Relaxed structures: R-3m Sb2Te2Se(0001) on Fd-3m ZnAl2S4(111)

6 cells of Sb2Te2Se(0001) on 2 of ZnAl2S4(111), with [10-10] along [1-10]; the film is strained by −2.9% and −2.9% in the plane and +3.4% along its normal. The learned potential PET-MAD placed the film on the substrate, for up to three pairs of terminations. DFT then relaxed up to 6 Å on each side of the interface, with the rest of the substrate held and the rest of the film rigid, and the same atoms of each slab alone.

The interface (32 Al, 64 S, 36 Sb, 18 Se, 36 Te and 16 Zn atoms), relaxed in r2SCAN+rVV10:
202
Lattice="-3.5291 6.1126 0 -10.5874 -6.1126 0 0 0 67.2" pbc="T T F"
Al -7.093 4.054 7.274
Zn -3.343 2.145 7.92
S -12.106 -2.916 7.997
S -8.985 -2.914 8.041
S -10.545 -0.215 8.044
Zn -10.836 1.893 8.139
S -3.549 -0.081 8.155
S -8.785 3.069 8.163
S -5.378 3.071 8.155
S -3.549 6.099 8.219
S -7.033 0.005 8.265
Al -10.546 -4.05 9.397
Al -12.31 -0.998 9.398
Al -8.848 -1.034 9.438
Al -5.424 -0.991 9.63
Al -7.098 1.902 9.628
Al -5.151 5.176 9.621
S -10.593 -2.041 10.798
S -7.049 4.075 10.764
S -8.965 -5.177 10.91
S -1.633 0.988 10.937
S -3.49 4.203 10.937
S -7.094 -1.911 10.964
S -8.733 0.922 10.968
S -5.387 0.963 10.972
Zn -7.117 -4.108 11.726
Zn -3.49 2.06 11.741
Al -7.058 0 12.417
Al 0 0 12.417
Zn -10.587 -2.038 13.137
Zn -3.529 -2.037 13.137
S -10.587 -4.225 13.911
S -12.482 -0.944 13.911
S -8.693 -0.944 13.911
S -5.423 -0.944 13.911
S -1.635 -0.944 13.911
S -7.058 1.888 13.911
S -7.058 -4.075 14.017
S -3.529 2.037 14.017
Al -8.823 -5.094 15.299
Al -7.058 -2.038 15.299
Al -8.823 1.019 15.299
Al -5.294 1.019 15.299
Al -1.765 1.019 15.299
Al -3.529 4.075 15.299
S -7.058 0 16.58
S 0 0 16.58
S -8.693 -3.131 16.686
S -5.423 -3.131 16.686
S -10.587 0.15 16.686
S -3.529 0.15 16.686
S -5.164 2.981 16.686
S -1.894 2.981 16.686
Zn -10.587 -2.038 17.46
Zn -3.529 -2.037 17.46
Al -7.058 -4.075 18.18
Al -3.529 2.037 18.18
Zn -7.058 0 18.901
Zn 0 0 18.901
S -8.693 -5.019 19.674
S -7.058 -2.188 19.674
S -8.953 1.094 19.674
S -5.164 1.094 19.674
S -1.894 1.094 19.674
S -3.529 3.925 19.674
S -10.587 -2.038 19.78
S -3.529 -2.037 19.78
Al -8.823 -3.056 21.062
Al -5.294 -3.056 21.062
Al -10.587 0 21.062
Al -3.529 0 21.062
Al -5.294 3.056 21.062
Al -1.765 3.056 21.062
S -7.058 -4.075 22.343
S -3.529 2.037 22.343
S -10.587 -3.925 22.449
S -12.222 -1.094 22.449
S -8.953 -1.094 22.449
S -5.164 -1.094 22.449
S -1.894 -1.094 22.449
S -7.058 2.187 22.449
Zn -7.058 0 23.223
Zn 0 0 23.223
Al -10.587 -2.038 23.943
Al -3.529 -2.037 23.943
Zn -7.095 -4.094 24.64
Zn -3.493 2.059 24.645
S -8.962 -3.013 25.431
S -5.193 -2.997 25.392
S -10.621 -0.14 25.43
S -3.496 -0.133 25.415
S -5.392 3.154 25.415
S -12.219 -2.979 25.472
S -10.58 -6.109 25.589
S -7.067 -0.003 25.566
Al -7.038 2.13 26.749
Al -8.923 -1.074 26.759
Al -5.206 -1.045 26.75
Al -1.751 -1.01 26.933
Al -10.602 -4.086 26.953
Al -12.369 -1.025 26.952
S -3.561 -2.054 28.104
S -10.568 -2.023 28.147
S -7.051 -1.923 28.189
S -8.724 0.975 28.189
S -5.371 0.977 28.161
Zn -3.371 2.125 28.192
S -8.989 -5.187 28.339
S -1.603 0.892 28.336
S -3.557 4.272 28.334
Zn -7.146 -4.12 28.74
Al -7.034 0.02 29.264
Te -10.433 -2.047 31.516
Te -13.967 -0.015 31.458
Te -3.368 2.035 31.585
Te -6.903 4.114 31.612
Te -10.459 2.065 31.666
Te -6.913 0.021 31.837
Sb -11.573 -4.091 33.275
Sb -11.675 -0.062 33.303
Sb -4.51 4.112 33.308
Sb -8.254 -2.095 33.491
Sb -4.385 0.046 33.488
Sb -8.114 2.206 33.504
Se -9.275 -4.074 35.23
Se -2.195 0.025 35.228
Se -12.784 -2.028 35.267
Se -5.743 -2.009 35.263
Se -9.28 0.008 35.273
Se -5.746 2.066 35.279
Sb -10.443 -2.018 37.106
Sb -13.972 0.019 37.106
Sb -6.913 0.019 37.106
Sb -10.443 2.057 37.106
Sb -3.384 2.057 37.106
Sb -6.913 4.094 37.106
Te -11.623 -4.056 38.894
Te -8.094 -2.019 38.894
Te -11.623 0.019 38.894
Te -4.565 0.019 38.894
Te -8.094 2.057 38.894
Te -4.565 4.094 38.894
Te -9.27 -4.058 42.11
Te -12.799 -2.02 42.11
Te -5.74 -2.02 42.11
Te -9.27 0.017 42.11
Te -2.211 0.017 42.11
Te -5.74 2.055 42.11
Sb -10.446 -2.021 43.897
Sb -13.975 0.016 43.897
Sb -6.917 0.016 43.897
Sb -10.446 2.054 43.897
Sb -3.388 2.054 43.897
Sb -6.917 4.091 43.897
Se -11.624 -4.058 45.743
Se -8.095 -2.02 45.743
Se -11.624 0.017 45.743
Se -4.565 0.017 45.743
Se -8.095 2.055 45.743
Se -4.565 4.093 45.743
Sb -9.266 -4.056 47.588
Sb -12.795 -2.018 47.588
Sb -5.737 -2.018 47.588
Sb -9.266 0.019 47.588
Sb -2.208 0.019 47.588
Sb -5.737 2.057 47.588
Te -10.446 -2.019 49.377
Te -13.976 0.019 49.377
Te -6.917 0.019 49.377
Te -10.446 2.057 49.377
Te -3.388 2.057 49.377
Te -6.917 4.094 49.377
Te -11.622 -4.058 52.592
Te -8.093 -2.02 52.592
Te -11.622 0.017 52.592
Te -4.564 0.017 52.592
Te -8.093 2.055 52.592
Te -4.564 4.093 52.592
Sb -9.269 -4.059 54.38
Sb -12.799 -2.021 54.38
Sb -5.74 -2.021 54.38
Sb -9.269 0.016 54.38
Sb -2.211 0.016 54.38
Sb -5.74 2.054 54.38
Se -10.442 -2.018 56.235
Se -13.971 0.019 56.235
Se -6.913 0.019 56.235
Se -10.442 2.057 56.235
Se -3.384 2.057 56.235
Se -6.913 4.095 56.235
Sb -11.614 -4.056 58.094
Sb -8.085 -2.019 58.094
Sb -11.614 0.019 58.094
Sb -4.556 0.019 58.094
Sb -8.085 2.057 58.094
Sb -4.556 4.094 58.094
Te -9.263 -4.057 59.87
Te -12.792 -2.019 59.87
Te -5.734 -2.019 59.87
Te -9.263 0.018 59.87
Te -2.205 0.018 59.87
Te -5.734 2.056 59.87

The strained slab of R-3m Sb2Te2Se(0001) alone (36 Sb, 18 Se and 36 Te atoms), relaxed in r2SCAN+rVV10:
90
Lattice="-3.5291 6.1126 0 -10.5874 -6.1126 0 0 0 43.2" pbc="T T F"
Te -10.446 -2.019 7.473
Te -13.975 0.019 7.473
Te -6.917 0.019 7.473
Te -10.446 2.056 7.473
Te -3.388 2.056 7.473
Te -6.917 4.094 7.473
Sb -11.622 -4.052 9.251
Sb -8.093 -2.014 9.251
Sb -11.623 0.023 9.251
Sb -4.564 0.023 9.251
Sb -8.093 2.061 9.251
Sb -4.564 4.098 9.251
Se -9.267 -4.054 11.108
Se -12.796 -2.016 11.108
Se -5.738 -2.016 11.108
Se -9.267 0.021 11.108
Se -2.209 0.021 11.108
Se -5.738 2.059 11.108
Sb -10.441 -2.015 12.962
Sb -13.97 0.022 12.962
Sb -6.911 0.022 12.962
Sb -10.441 2.06 12.962
Sb -3.382 2.06 12.962
Sb -6.911 4.098 12.962
Te -11.621 -4.053 14.75
Te -8.092 -2.015 14.75
Te -11.621 0.022 14.75
Te -4.563 0.022 14.75
Te -8.092 2.06 14.75
Te -4.563 4.097 14.75
Te -9.268 -4.054 17.966
Te -12.797 -2.017 17.966
Te -5.739 -2.017 17.966
Te -9.268 0.021 17.966
Te -2.209 0.021 17.966
Te -5.739 2.058 17.966
Sb -10.444 -2.018 19.753
Sb -13.973 0.019 19.753
Sb -6.915 0.019 19.753
Sb -10.444 2.057 19.753
Sb -3.386 2.057 19.753
Sb -6.915 4.095 19.753
Se -11.622 -4.054 21.599
Se -8.093 -2.017 21.599
Se -11.622 0.021 21.599
Se -4.564 0.021 21.599
Se -8.093 2.058 21.599
Se -4.564 4.096 21.599
Sb -9.264 -4.053 23.444
Sb -12.793 -2.015 23.444
Sb -5.735 -2.015 23.444
Sb -9.264 0.022 23.444
Sb -2.206 0.022 23.444
Sb -5.735 2.06 23.444
Te -10.444 -2.015 25.233
Te -13.974 0.022 25.233
Te -6.915 0.022 25.233
Te -10.444 2.06 25.233
Te -3.386 2.06 25.233
Te -6.915 4.097 25.233
Te -11.62 -4.054 28.448
Te -8.091 -2.017 28.448
Te -11.62 0.021 28.448
Te -4.562 0.021 28.448
Te -8.091 2.058 28.448
Te -4.562 4.096 28.448
Sb -9.268 -4.056 30.236
Sb -12.797 -2.018 30.236
Sb -5.738 -2.018 30.236
Sb -9.267 0.019 30.236
Sb -2.209 0.019 30.236
Sb -5.738 2.057 30.236
Se -10.44 -2.015 32.091
Se -13.969 0.023 32.091
Se -6.911 0.023 32.091
Se -10.44 2.06 32.091
Se -3.382 2.06 32.091
Se -6.911 4.098 32.091
Sb -11.612 -4.053 33.95
Sb -8.083 -2.015 33.95
Sb -11.612 0.022 33.95
Sb -4.554 0.022 33.95
Sb -8.083 2.06 33.95
Sb -4.554 4.097 33.95
Te -9.261 -4.054 35.727
Te -12.791 -2.016 35.727
Te -5.732 -2.016 35.727
Te -9.261 0.021 35.727
Te -2.203 0.021 35.727
Te -5.732 2.059 35.727
